Relaxed structures: P63/mmc Zr(10-10) on Cmcm TaB(010)

3 cells of Zr(10-10) on 5 of TaB(010), with [1-210] along [100]; the film is strained by +2.1% and +1.1% in the plane and −1.0% along its normal. The learned potential PET-MAD placed the film on the substrate, for up to three pairs of terminations. DFT then relaxed up to 6 Å on each side of the interface, with the rest of the substrate held and the rest of the film rigid, and the same atoms of each slab alone.

The interface (B30Ta30Zr30), relaxed in r2SCAN+rVV10:
90
Lattice="0 3.2729 0 -15.7514 0 0 0 0 38.4" pbc="T T F"
Ta -14.966 3.272 6.858
Ta -11.816 3.272 6.858
Ta -8.666 3.272 6.858
Ta -5.515 3.272 6.858
Ta -2.365 3.272 6.858
B -13.39 1.633 7.615
B -10.24 1.633 7.615
B -7.09 1.633 7.615
B -3.939 1.633 7.615
B -0.789 1.633 7.615
B -14.965 1.635 8.593
B -11.815 1.635 8.593
B -8.664 1.635 8.593
B -5.514 1.635 8.593
B -2.364 1.635 8.593
Ta -13.388 3.271 9.352
Ta -10.238 3.271 9.352
Ta -7.087 3.271 9.352
Ta -3.937 3.271 9.352
Ta -0.787 3.271 9.352
Ta -14.963 1.637 11.158
Ta -11.813 1.637 11.158
Ta -8.663 1.637 11.158
Ta -5.512 1.637 11.158
Ta -2.362 1.637 11.158
B -13.389 0 11.887
B -10.238 0 11.887
B -7.088 0 11.887
B -3.938 0 11.887
B -0.788 0 11.887
B -14.964 0 12.932
B -11.814 0 12.932
B -8.663 0 12.932
B -5.513 0 12.932
B -2.363 0 12.932
Ta -13.386 1.637 13.68
Ta -10.238 1.637 13.678
Ta -7.089 1.637 13.667
Ta -3.942 1.637 13.663
Ta -0.787 1.637 13.667
Ta -14.964 0 15.498
Ta -11.811 0 15.516
Ta -8.653 0 15.494
Ta -5.521 0 15.483
Ta -2.379 0.001 15.467
B -3.951 1.637 16.225
B -0.803 1.637 16.215
B -13.39 1.637 16.277
B -10.226 1.637 16.254
B -7.083 1.637 16.254
B -2.396 1.637 17.23
B -14.98 1.637 17.269
B -11.799 1.637 17.301
B -8.633 1.637 17.266
B -5.517 1.637 17.254
Ta -10.171 0 18.026
Ta -7.076 0.001 18.049
Ta -3.947 0.001 18.006
Ta -0.855 0 17.973
Ta -13.396 0 18.078
Zr -15.228 1.636 19.944
Zr -11.614 1.637 19.989
Zr -5.449 1.637 20.027
Zr -2.443 1.641 20.104
Zr -8.558 1.637 20.19
Zr -13.541 3.272 21.436
Zr -6.152 0 22.658
Zr -0.661 0.001 22.693
Zr -11.049 0.001 22.796
Zr -3.395 1.637 23.432
Zr -8.568 1.637 23.589
Zr -13.867 1.64 23.853
Zr -11.222 1.635 25.486
Zr -5.972 1.635 25.486
Zr -0.721 1.635 25.486
Zr -13.848 0.003 26.383
Zr -8.597 0.003 26.383
Zr -3.347 0.003 26.383
Zr -11.225 3.269 28.285
Zr -5.974 3.269 28.285
Zr -0.724 3.269 28.285
Zr -13.854 1.633 29.085
Zr -8.603 1.633 29.085
Zr -3.353 1.633 29.085
Zr -11.226 1.628 30.932
Zr -5.976 1.628 30.932
Zr -0.725 1.628 30.932
Zr -13.856 3.266 31.666
Zr -8.606 3.266 31.666
Zr -3.355 3.266 31.666

The strained slab of P63/mmc Zr(10-10) alone (Zr30), relaxed in r2SCAN+rVV10:
30
Lattice="0 3.2729 0 -15.7514 0 0 0 0 25.6" pbc="T T F"
Zr -11.539 1.646 6.928
Zr -6.288 1.645 6.928
Zr -1.038 1.648 6.928
Zr -14.034 0.011 7.776
Zr -8.783 0.01 7.776
Zr -3.533 0.011 7.776
Zr -11.359 0.009 9.59
Zr -6.108 0.008 9.591
Zr -0.858 0.01 9.59
Zr -13.949 1.647 10.474
Zr -8.699 1.646 10.474
Zr -3.448 1.647 10.474
Zr -11.354 1.644 12.355
Zr -6.103 1.644 12.355
Zr -0.853 1.644 12.355
Zr -13.979 0.012 13.252
Zr -8.728 0.012 13.252
Zr -3.478 0.012 13.252
Zr -11.356 0.006 15.154
Zr -6.105 0.006 15.154
Zr -0.855 0.006 15.154
Zr -13.985 1.643 15.954
Zr -8.735 1.643 15.954
Zr -3.484 1.643 15.954
Zr -11.357 1.637 17.801
Zr -6.107 1.637 17.801
Zr -0.857 1.637 17.801
Zr -13.988 0.002 18.535
Zr -8.737 0.002 18.535
Zr -3.487 0.002 18.535

The interface (B30Ta30Zr30), relaxed in r2SCAN+rVV10:
90
Lattice="0 3.2729 0 -15.7514 0 0 0 0 38.4" pbc="T T F"
B -14.961 3.272 6.737
B -11.81 3.272 6.737
B -8.66 3.272 6.737
B -5.51 3.272 6.737
B -2.359 3.272 6.737
Ta -13.385 1.635 7.113
Ta -10.235 1.635 7.113
Ta -7.085 1.635 7.113
Ta -3.935 1.635 7.113
Ta -0.784 1.635 7.113
Ta -14.963 3.272 9.017
Ta -11.813 3.272 9.017
Ta -8.663 3.272 9.017
Ta -5.512 3.272 9.017
Ta -2.362 3.272 9.017
B -13.389 1.635 9.695
B -10.238 1.635 9.695
B -7.088 1.635 9.695
B -3.938 1.635 9.695
B -0.788 1.635 9.695
B -14.964 1.636 10.778
B -11.814 1.636 10.778
B -8.664 1.636 10.778
B -5.513 1.636 10.778
B -2.363 1.636 10.778
Ta -13.389 0 11.497
Ta -10.238 0 11.497
Ta -7.088 0 11.497
Ta -3.938 0 11.497
Ta -0.788 0 11.497
Ta -14.95 1.637 13.298
Ta -11.808 1.636 13.316
Ta -8.663 1.636 13.275
Ta -5.518 1.636 13.316
Ta -2.377 1.637 13.298
B -0.787 0.001 13.998
B -10.229 3.272 14.03
B -7.098 3.272 14.03
B -13.379 0 14.067
B -3.947 0 14.067
B -8.663 0 15.042
B -14.953 0.002 15.129
B -2.373 0.002 15.13
B -11.802 3.271 15.144
B -5.524 3.271 15.145
Ta -10.221 1.634 15.808
Ta -7.105 1.634 15.808
Ta -0.787 1.639 15.751
Ta -13.385 1.637 15.88
Ta -3.94 1.637 15.881
Ta -14.985 0.004 17.723
Ta -11.83 0.003 17.704
Ta -5.495 0.003 17.705
Ta -2.338 0.004 17.723
B -0.786 1.642 17.948
B -10.259 1.617 18.028
B -7.065 1.617 18.029
Ta -8.663 3.226 18.142
B -3.971 1.645 18.549
B -13.352 1.644 18.55
Zr -11.078 1.703 20.174
Zr -6.241 1.703 20.174
Zr -0.782 1.666 20.158
Zr -13.706 0.038 20.534
Zr -3.615 0.039 20.533
Zr -8.66 0.238 21.259
Zr -0.79 0.054 22.778
Zr -11.311 0.064 22.888
Zr -6.015 0.064 22.889
Zr -13.919 1.696 23.516
Zr -3.409 1.696 23.518
Zr -8.663 1.746 23.803
Zr -11.281 1.72 25.544
Zr -6.031 1.72 25.544
Zr -0.78 1.72 25.544
Zr -13.907 0.088 26.441
Zr -8.656 0.088 26.441
Zr -3.406 0.088 26.441
Zr -11.284 0.082 28.343
Zr -6.033 0.082 28.343
Zr -0.783 0.082 28.343
Zr -13.913 1.718 29.143
Zr -8.662 1.718 29.143
Zr -3.412 1.718 29.143
Zr -11.285 1.713 30.99
Zr -6.035 1.713 30.99
Zr -0.784 1.713 30.99
Zr -13.916 0.078 31.725
Zr -8.665 0.078 31.725
Zr -3.415 0.078 31.725
